Relaxed structures: amorphous Ge35S38Te27

A learned potential made each cell by melting and quenching, and DFT then relaxed it at 0 K.

A cell of the glass, with its volume free (Ge35S38Te27), relaxed in r2SCAN+rVV10:
100
Lattice="14.2907 0 0 0 14.2907 0 0 0 14.2907" pbc="T T T"
Ge 8.661 6.973 0.154
S 1.578 6.738 0.269
Ge 12.218 7.599 0.556
Ge 5.419 3.347 0.842
Ge 2.269 0.478 1.112
Te 9.951 8.993 1.085
Te 11.51 12.096 1.363
Te 0.826 9.849 1.537
Te 4.907 8.479 1.624
S 0.714 1.997 1.775
Te 7.712 5.203 1.832
S 7.641 12.504 2.078
Ge 11.984 1.235 2.273
S 3.939 4.536 2.312
Te 6.047 1.271 2.447
S 11.493 3.481 2.681
Te 13.427 5.889 2.677
Ge 5.396 6.135 2.734
Ge 3.898 0.048 2.968
Te 0.329 12.222 2.953
S 4.171 12.047 3.093
Ge 9.612 12.691 3.07
S 9.758 0.693 3.279
Ge 0.284 8.116 3.422
Ge 6.278 11.929 3.817
Ge 0.731 2.084 4.028
S 2.285 7.621 4.304
Te 7.348 9.565 4.261
S 13.182 0.733 4.376
Ge 0.133 4.474 4.68
Te 9.569 6.017 4.706
S 13.084 9.105 4.817
Ge 11.03 3.86 4.876
Te 9.655 10.924 5.123
Te 2.702 0.845 5.177
Ge 14.087 11.058 5.197
Te 5.592 6.79 5.275
Ge 9.832 1.758 5.359
S 6.468 13.248 5.555
S 7.691 2.236 5.77
Ge 1.696 6.071 5.791
S 12.844 4.037 6.203
Te 2.044 10.828 6.362
S 12.512 12.14 6.412
Te 3.955 5.008 6.516
Ge 12.886 0.359 6.82
Te 10.237 7.504 6.917
S 10.53 0.413 6.956
Ge 8.181 12.536 7.004
S 0.344 6.973 7.375
Ge 8.174 3.197 7.742
Te 6.792 10.111 7.717
S 10.285 3.792 7.954
Ge 1.124 8.989 7.957
S 7.165 5.079 8.122
Ge 12.028 10.25 8.174
S 3.192 8.92 8.823
Ge 9.375 5.744 8.925
S 7.733 1.605 9.286
S 13.987 9.923 9.392
S 14.079 2.888 9.524
Te 8.718 8.915 9.468
Te 1.501 13.919 9.667
Te 4.125 0.366 9.802
S 12.399 13.95 9.849
S 12.296 6.002 9.91
S 5.247 6.671 10.031
Te 5.546 11.255 9.98
Ge 11.281 11.972 10.013
S 9.168 12.8 9.954
Te 4.137 3.219 10.139
Ge 3.318 7.661 10.634
S 1.664 6.179 10.75
Ge 6.598 2.693 10.845
Ge 8 11.106 10.827
Ge 12.813 4.081 10.857
Ge 1.028 1.86 11.243
S 10.966 2.886 11.264
Ge 11.218 7.353 11.471
Ge 11.863 0.885 11.686
S 7.669 4.433 11.779
Ge 6.203 6.099 11.963
S 11.568 11.181 12.14
S 6.756 1.08 12.437
S 3.453 9.019 12.385
Ge 4.656 0.393 12.468
S 13.261 8.178 12.546
Ge 0.465 6.483 12.613
S 13.718 1.063 12.832
S 7.366 7.8 12.775
S 10.107 0.282 12.942
S 13.831 4.467 12.884
S 4.516 5.499 13.285
Te 7.764 11.41 13.365
Ge 10.196 12.398 13.418
Te 10.724 5.589 13.597
Te 4.448 12.371 13.59
Te 3.23 2.234 13.728
Te 1.68 12.869 13.661
Ge 3.621 7.444 13.964

A cell of the glass, with its volume free (Ge35S38Te27), relaxed in r2SCAN+rVV10:
100
Lattice="14.3328 0 0 0 14.3328 0 0 0 14.3328" pbc="T T T"
Ge 11.766 0.637 0.017
Te 9.561 7.027 0.14
Ge 4.205 11.134 0.199
S 4.794 7.699 0.694
Te 4.421 2.349 0.758
Ge 13.355 13.299 0.883
Ge 11.66 8.243 1.034
Ge 6.67 12.812 1.036
Te 14.271 3.799 1.594
Ge 10.759 10.437 1.698
Ge 8.517 0.687 1.834
S 10.595 1.449 1.76
S 4.608 12.775 1.812
Te 1.437 9.99 2.043
Te 1.291 14.169 1.956
Ge 3.269 8.119 2.299
S 2.123 6.241 2.653
S 7.575 2.485 2.773
Te 8.877 7.207 2.767
S 8.102 13.034 2.792
Te 13.113 7.115 2.856
Te 12.443 11.947 2.941
Te 8.544 9.966 2.966
Ge 3.581 1.278 3.057
S 5.522 5.174 3.355
Ge 13.004 3.299 3.815
S 2.352 3.02 3.972
Te 10.547 4.08 4.032
Ge 3.378 4.962 3.987
S 13.213 1.073 4.233
Te 4.644 9.147 4.217
Ge 2.362 10.388 4.538
S 5.083 0.78 4.781
Ge 6.981 1.871 4.837
S 2.62 12.591 5.003
Te 12.032 8.156 5.156
Ge 5.995 5.356 5.546
Te 14.106 4.692 5.684
S 8.576 0.555 5.804
Ge 11.647 5.61 5.832
S 7.333 3.675 6.142
Te 7.593 7.347 6.184
Ge 13.653 0.834 6.389
Te 3.585 5.508 6.499
S 13.581 12.944 6.703
Te 1.08 9.722 6.784
Ge 1.371 12.28 6.833
S 1.375 1.599 6.892
S 6.732 11.846 7.118
S 11.921 1.755 7.431
Ge 7.433 13.96 7.476
S 10.551 5.191 7.734
S 9.614 9.873 7.733
S 5.736 1.039 7.919
Te 4.538 9.244 8.072
Ge 6.45 7.546 8.494
S 12.638 7.903 8.518
Ge 8.182 11.293 8.747
S 2.518 12.934 8.657
Ge 1.669 0.654 8.891
S 5.697 5.489 9.033
S 8.795 13.427 9.189
Te 14.292 4.388 9.281
Ge 12.869 2.238 9.404
Ge 11.036 9.163 9.36
Te 8.849 3.175 9.542
Ge 11.853 5.857 9.548
S 2.287 6.515 9.816
S 14.074 0.397 9.978
Ge 5.135 1.033 10.045
S 3.139 2.05 9.959
Ge 3.04 8.577 10.06
Te 11.772 11.432 10.343
Ge 7.843 8.232 10.428
Te 0.871 9.918 10.526
S 7.499 10.459 10.711
S 10 7.83 10.832
Ge 10.959 2.453 10.986
Ge 0.348 6.971 10.994
Ge 5.919 5.323 11.241
Te 6.883 2.814 11.499
Te 5.469 13.315 11.609
S 4.337 8.808 11.886
Te 10.485 0.172 12.159
S 7.188 6.897 12.162
S 4.12 5.063 12.516
Te 2.91 13.25 12.545
Te 0.95 2.567 12.627
Te 11.45 4.277 12.731
Ge 12.069 10.899 12.85
Ge 3.634 7.156 13.197
S 12.841 8.776 13.342
S 13.876 12.141 13.333
S 1.406 7.073 13.408
Ge 0.955 9.509 13.396
Ge 13.074 2.683 13.979
S 6.53 11.097 13.989
S 10.236 11.357 14.005
S 7.505 0.249 14.244
Ge 2.388 1.029 14.205

A cell of the glass, with its volume free (Ge35S38Te27), relaxed in r2SCAN+rVV10:
100
Lattice="14.3842 0 0 0 14.3842 0 0 0 14.3842" pbc="T T T"
Ge 14.141 2.913 0.677
S 3.258 11.049 1.058
S 0.229 12.611 1.142
Te 6.275 1.337 1.327
Te 12.071 8.914 1.35
Ge 6.429 3.973 1.581
Ge 0.294 9.338 1.68
Te 12.438 1.394 1.873
Te 8.876 0.855 1.958
S 10.091 12.062 1.961
Ge 9.338 6.87 2.217
S 1.294 7.361 2.223
Te 6.727 7.97 2.163
Ge 2.103 12.453 2.302
S 1.129 3.332 2.399
S 3.163 0.03 2.522
S 4.578 4.842 2.526
Te 8.566 4.369 2.997
Ge 11.135 10.51 3.155
Te 6.388 11.916 3.267
Ge 8.692 13.067 3.41
Te 12.276 5.998 3.607
Ge 14.013 2.286 3.761
Ge 5.569 6.285 3.941
Ge 0.085 10.362 3.922
Ge 7.493 9.661 4.035
Ge 0.244 6.968 4.129
S 1.875 11.645 4.384
S 9.68 9.424 4.527
S 12.611 11.52 4.48
Ge 2.682 0.644 4.605
S 3.801 7.591 4.557
S 3.717 2.606 4.92
S 0.513 0.695 5.105
Ge 13.231 4.172 5.172
S 7.078 1.105 5.453
S 0.143 8.74 5.481
S 9.4 12.857 5.543
Te 1.213 5.163 5.724
Ge 6.979 5.069 5.765
Te 10.74 1.318 5.899
S 8.722 6.444 6.238
S 3.794 13.89 6.207
Ge 5.001 1.385 6.26
Te 6.578 9.628 6.538
Ge 7.245 12.979 6.511
Ge 4.503 7.95 6.637
Te 11.425 3.799 6.981
Ge 7.667 2.742 7.073
Te 0.88 12.124 7.568
Te 5.175 5.735 7.757
S 3.039 9.131 7.766
Te 12.102 7.421 7.984
S 5.599 2.343 8.146
Ge 7.807 7.53 8.052
Ge 11.236 0.55 8.325
Te 10.186 9.343 8.307
Ge 1.457 7.464 8.362
S 11.493 12.732 8.634
S 8.251 12.552 8.73
S 13.331 1.174 8.914
Ge 13.594 13.343 9.101
S 4.8 11.707 9.216
Te 9.435 1.644 9.837
S 2.709 0.719 9.861
Te 2.538 3.142 9.949
Ge 1.247 11.261 9.935
S 0.464 9.129 10.082
S 2.731 6.463 10.244
Ge 6.609 12.552 10.208
Ge 11.603 6.349 10.319
Te 13.778 4.87 10.415
Te 9.117 5.448 10.518
S 6.346 0.265 10.99
Ge 10.136 9.378 11.043
Ge 3.455 11.285 10.953
S 14.293 12.613 11.106
Ge 4.179 0.289 11.5
Ge 1.971 8.118 11.458
Te 7.606 8.809 11.482
Ge 11.218 2.843 11.627
S 11.756 8.013 11.784
S 3.721 9.373 12.104
Te 9.827 13.587 12.056
Te 7.022 11.274 12.449
Ge 2.265 2.866 12.509
S 3.555 12.82 12.567
Te 12.161 0.48 12.689
Te 11.065 11.183 12.677
Ge 0.246 5.514 12.853
S 4.15 1.843 13.104
Ge 8.698 5.178 13.185
S 0.631 7.687 13.213
S 0.573 1.653 13.364
S 2.281 4.823 13.518
Te 9.352 2.704 13.559
Te 6.177 5.372 13.748
Ge 1.22 10.886 14.233
S 13.096 4.764 14.292
S 9.842 6.67 14.339

A cell of the glass, with its volume free (Ge35S38Te27), relaxed in r2SCAN+rVV10:
100
Lattice="14.3447 0 0 0 14.3447 0 0 0 14.3447" pbc="T T T"
S 7.648 2.777 0.062
Ge 12.791 2.918 0.21
Ge 12.672 5.48 0.231
Ge 9.057 7.437 0.219
Te 1.233 4.818 0.318
S 9.851 5.308 0.493
S 4.581 12.632 0.498
S 11.013 1.553 0.586
Ge 6.395 14.168 0.581
S 6.937 7.06 0.867
Ge 10.618 8.619 1.746
Te 13.121 7.824 1.81
Te 4.135 9.607 1.773
Te 0.356 2.544 1.94
Ge 10.435 11.072 2.018
Te 7.827 11.258 2.114
Ge 7.437 2.573 2.248
Te 5.011 1.72 2.335
Te 2.499 7.572 2.478
Ge 9.594 5.218 2.746
Ge 10.823 1.863 2.79
Te 13.892 10.45 2.844
S 8.796 1.054 3.245
Te 12.853 0.274 3.263
Te 4.067 5.431 3.341
S 7.587 4.491 3.371
S 11.286 3.942 3.467
Te 1.628 13.143 3.752
Te 9.658 7.507 3.916
Te 11.726 11.183 4.354
Te 5.435 13.052 4.499
Ge 7.129 11.118 4.637
S 6.298 9.055 4.911
Te 2.24 4.33 5
Ge 14.133 13.836 5.531
S 2.816 10.12 5.677
Ge 3.204 12.348 5.652
S 13.584 3.108 5.759
S 8.658 11.447 6.289
Ge 4.73 9.357 6.501
Te 10.648 0.507 6.599
Ge 6.357 6.148 6.625
S 10.306 4.436 6.84
Te 0.968 1.28 6.977
Ge 11.849 2.853 7.023
Te 13.424 11.739 7.016
Te 13.822 6.205 7.128
Te 3.725 3.521 7.26
S 4.402 7.324 7.275
Te 6.876 2.267 7.359
Te 10.4 8.022 7.462
Ge 7.557 10.286 7.907
Te 2.617 13.451 7.901
Ge 7.737 7.842 7.976
S 5.409 10.931 7.969
Ge 11.11 12.551 8.239
Ge 8.965 1.339 8.442
Ge 11.406 5.646 8.55
Ge 6.854 4.562 8.697
S 12.368 2.928 9.228
Te 14.095 7.93 9.202
Te 11.536 9.235 9.702
Ge 3.566 4.309 9.782
S 8.347 14.002 9.781
Ge 10.223 2.794 9.947
S 2.547 6.303 9.905
S 6.768 7.559 10.053
Te 8.725 10.916 10.173
S 11.98 13.439 10.231
Te 8.933 4.983 10.348
S 5.609 4.121 10.588
S 3.45 9.491 10.724
S 0.293 11.633 10.747
S 3.708 12.807 11.193
Ge 10.097 14.052 11.229
S 2.55 2.928 11.361
Ge 14.145 6.223 11.371
Ge 1.064 0.73 11.505
Ge 7.725 8.937 11.497
Ge 2.854 7.599 11.735
Ge 2.286 11.139 11.657
S 10.194 1.811 11.944
Ge 0.759 4.028 12.21
S 13.616 2.321 12.338
S 12.158 5.956 12.34
S 9.483 7.92 12.43
S 0.863 7.723 12.73
S 5.513 0.865 12.857
S 6.404 10.018 12.948
Ge 13.925 11.507 12.875
S 4.458 6.756 13.025
S 12.146 10.18 13.022
S 9.423 12.863 13.056
Ge 3.778 13.81 13.184
S 1.846 0.426 13.657
S 1.566 10.94 13.774
S 13.03 13.293 13.883
Ge 5.299 2.967 14.127
Ge 11.208 11.965 14.1
Ge 5.466 8.421 14.192

A cell of the glass, with its volume free (Ge35S38Te27), relaxed in r2SCAN+rVV10:
100
Lattice="14.3086 0 0 0 14.3086 0 0 0 14.3086" pbc="T T T"
Te 12.61 9.83 0.033
Ge 8.053 9.891 0.327
Ge 9.242 1.131 0.739
Ge 7.114 6.767 0.675
S 5.51 8.34 1.017
S 3.128 5.344 1.277
Ge 6.928 13.122 1.714
S 9.176 13.414 1.723
Te 12.12 6.649 1.998
S 5.845 0.714 2.179
S 8.968 2.727 2.249
Ge 3.816 7.3 2.151
Te 1.571 8.61 2.234
S 9.501 9.773 2.182
Te 2.481 12.686 2.348
Te 13.07 10.736 2.644
S 13.282 2.827 2.688
S 7.925 6.196 2.687
S 6.305 11.506 3.14
Ge 7.307 1.818 3.478
S 2.725 1.857 3.508
Ge 13.285 4.928 3.508
Ge 7.944 10.072 3.686
Ge 2.175 10.589 3.834
Ge 12.258 8.489 3.866
S 1.138 5.301 4.101
Ge 7.124 7.71 4.115
S 6.341 3.474 4.523
Ge 1.934 14.184 4.501
Te 4.593 7.119 4.691
S 8.036 0.233 4.885
S 11.263 0.902 4.904
Ge 12.781 2.487 4.85
Ge 13.851 13.023 4.862
Ge 1.81 3.328 4.958
S 12.04 4.524 5.336
Te 4.224 10.097 5.384
S 0.658 11.054 5.441
Ge 4.713 2.077 5.539
Ge 10.394 8.891 5.545
S 9.074 10.71 5.515
Te 4.319 13.127 5.519
Te 13.777 7.691 5.858
Te 8.74 6.842 6.031
S 0.303 2.177 6.122
S 3.385 3.808 6.423
Ge 8.262 1.173 6.89
Ge 11.596 0.301 7.037
S 13.162 13.066 7.101
S 9.056 3.266 7.16
Te 12.072 9.148 7.493
S 6.563 11.769 7.802
S 9.604 13.978 7.858
Ge 5.007 13.426 8.027
Te 5.201 7.18 8.133
S 12.353 2.043 8.234
Te 6.072 1.551 8.256
Ge 7.748 8.118 8.458
Ge 10.501 3.082 8.875
Te 3.988 9.452 9.208
S 11.326 5.092 9.329
Te 1.413 8.553 9.288
S 9.793 11.144 9.377
Ge 7.627 11.634 9.742
S 3.649 12.746 9.652
S 1.122 0.93 10.01
Te 2.039 4.449 9.973
Te 7.514 6.063 10.16
Te 13.634 11.485 10.5
Te 11.807 13.52 10.638
S 9.575 2.048 10.664
S 7.229 13.584 10.717
Ge 9.978 5.892 10.987
Ge 1.865 6.738 11.133
S 7.223 9.888 11.11
Ge 2.866 14.299 11.131
Ge 9.53 9.901 11.255
Ge 13.751 0.728 11.445
Te 11.405 8.075 11.425
Te 4.725 1.828 11.523
S 13.05 2.925 11.612
Ge 2.953 3.566 12.222
Te 4.066 7.537 12.246
Ge 10.889 2.779 12.328
Ge 7.829 13.225 12.84
Te 14.302 6.522 12.906
S 10.357 4.804 13.002
Ge 0.017 11.446 13.028
Te 2.499 10.871 13.18
S 7.844 1.141 13.343
Te 9.954 11.549 13.326
Ge 4.089 5.325 13.543
Ge 2.856 13.56 13.56
S 1.533 2.713 13.74
Ge 13.904 3.984 13.8
S 8.672 7.789 13.764
Te 0.124 14.007 13.809
Te 6.51 4.512 13.868
S 6.04 12.528 14.041
S 11.252 1.449 14.108

A cell of the glass, with its volume free (Ge35S38Te27), relaxed in r2SCAN+rVV10:
100
Lattice="14.371 0 0 0 14.371 0 0 0 14.371" pbc="T T T"
Te 7.894 6.006 0.143
S 4.517 7.783 0.209
Te 1.92 12.841 0.296
Te 1.369 8.928 0.541
Te 12.395 11.526 0.54
Ge 10.433 3.114 0.588
Ge 11.579 6.63 0.636
Ge 12.047 1.279 0.98
S 7.142 13.454 0.986
S 9.163 9.501 1.07
S 2.536 2.524 1.189
Ge 0.451 3.38 1.288
S 8.435 2.541 1.503
S 10.94 4.847 1.889
Ge 4.025 13.725 1.961
Ge 8.524 0.393 2.129
S 0.436 5.47 2.101
Ge 11.121 9.772 2.08
S 12.296 7.907 2.379
S 13.595 1.925 2.468
Te 0.264 12.317 2.553
Te 10.937 13.893 2.557
S 4.874 11.603 2.671
S 4.04 5.256 2.85
Ge 3.15 3.249 3.197
S 4.759 1.89 3.867
S 7.372 0.059 4.024
Te 2.207 13.721 4.212
Ge 0.592 5.171 4.313
S 9.033 7.136 4.297
S 7.326 4.33 4.395
Te 10.833 10.765 4.458
Ge 3.922 11.789 4.631
S 1.459 3.151 4.691
Ge 3.941 6.002 4.939
S 12.864 5.208 5.074
S 5.517 7.571 5.088
S 2.971 9.821 5.075
S 1.837 6.771 5.254
Ge 5.744 3.159 5.446
Ge 7.347 6.283 5.503
Ge 10.41 8.426 5.53
Ge 8.249 0.84 5.939
Te 10.218 2.494 5.866
S 5.643 12.214 6.045
S 13.104 0.079 6.152
Ge 12.364 7.036 6.325
S 0.019 11.455 6.301
S 4.307 4.466 6.539
Ge 1.824 10.325 6.901
S 6.476 1.768 7.002
S 8.561 13.285 7.042
S 9.337 9.036 7.423
Ge 11.615 1.054 7.513
Ge 0.043 13.342 7.603
S 11.042 5.757 7.724
S 7.45 5.935 7.715
Te 1.995 0.7 8.078
Ge 14.05 7.569 8.12
Ge 5.002 11.586 8.075
S 1.697 8.51 8.162
S 2.811 11.718 8.308
Ge 9.283 7.03 8.387
S 5.772 9.527 8.464
Ge 10.24 13.635 8.459
S 14.366 5.469 8.66
Te 11.392 11.35 8.729
Te 12.781 2.454 9.4
S 5.665 12.981 9.699
S 12.751 8.264 9.765
Ge 12.413 5.876 9.976
Te 13.534 12.613 9.96
Te 4.573 3.203 10.073
S 7.881 1.54 10.321
Ge 9.54 0.095 10.622
S 9.248 6.878 10.6
Ge 5.341 9.133 10.627
Te 1.943 0.119 10.737
Te 5.533 6.556 10.871
Te 2.155 3.897 11.187
Ge 3.952 12.782 11.168
Ge 11.362 1.554 11.409
Te 1.999 6.688 11.379
Te 2.995 10.257 11.469
Ge 9.727 8.948 11.593
Te 10.242 3.776 12.423
Te 7.129 9.852 12.475
Te 9.311 12.734 12.488
Ge 7.849 2.089 12.573
Te 5.678 3.581 12.592
Te 13.036 0.327 13.115
Ge 7.063 14.094 13.149
Te 13.537 6.39 13.241
Ge 6.217 7.436 13.205
Te 13.75 9.806 13.175
S 4.694 13.296 13.182
Te 13.721 3.631 13.326
Ge 9.679 7.839 13.95
Ge 2.534 6.511 14.061
Ge 3.594 10.476 14.266
